Relaxed crystal structures

LaTa2O6 (C2/m), relaxed in r2SCAN:
{"group": "C2/m", "cell": {"a": 9.59, "b": 4.053, "c": 7.266, "beta": 114.95}, "sites": [["La", "2a", 0, 0, 0], ["Ta", "4i", 0.183, 0, 0.5949], ["O", "4i", 0.0108, 0, 0.6779], ["O", "4i", 0.3072, 0, 0.4074], ["O", "4i", 0.3426, 0, 0.8602]]}

Ba4LaO5 (I4), relaxed in r2SCAN:
{"group": "I4", "cell": {"a": 8.622, "c": 5.458}, "sites": [["Ba", "8c", 0.1005, 0.3004, 0], ["La", "2a", 0, 0, 0.4885], ["O", "2a", 0, 0, 0.0305], ["O", "8c", 0.0921, 0.2715, 0.4995]]}

Ba4LaO4N (I4), relaxed in r2SCAN:
{"group": "I4", "cell": {"a": 8.631, "c": 5.622}, "sites": [["Ba", "8c", 0.0994, 0.2971, 0], ["La", "2a", 0, 0, 0.4853], ["N", "2a", 0, 0, 0.079], ["O", "8c", 0.0951, 0.2773, 0.5215]]}

Ba2NbO4 (I4/mmm), no spin, relaxed in r2SCAN:
{"group": "I4/mmm", "cell": {"a": 4.103, "c": 13.383}, "sites": [["Ba", "4e", 0, 0, 0.3539], ["Nb", "2a", 0, 0, 0], ["O", "4c", 0, 0.5, 0], ["O", "4e", 0, 0, 0.1536]]}

BaLa2O2 (P-3m1), relaxed in r2SCAN:
{"group": "P-3m1", "cell": {"a": 3.8, "c": 9.648}, "sites": [["Ba", "1a", 0, 0, 0], ["O", "2d", "1/3", "2/3", 0.1797], ["La", "2d", "1/3", "2/3", 0.6863]]}
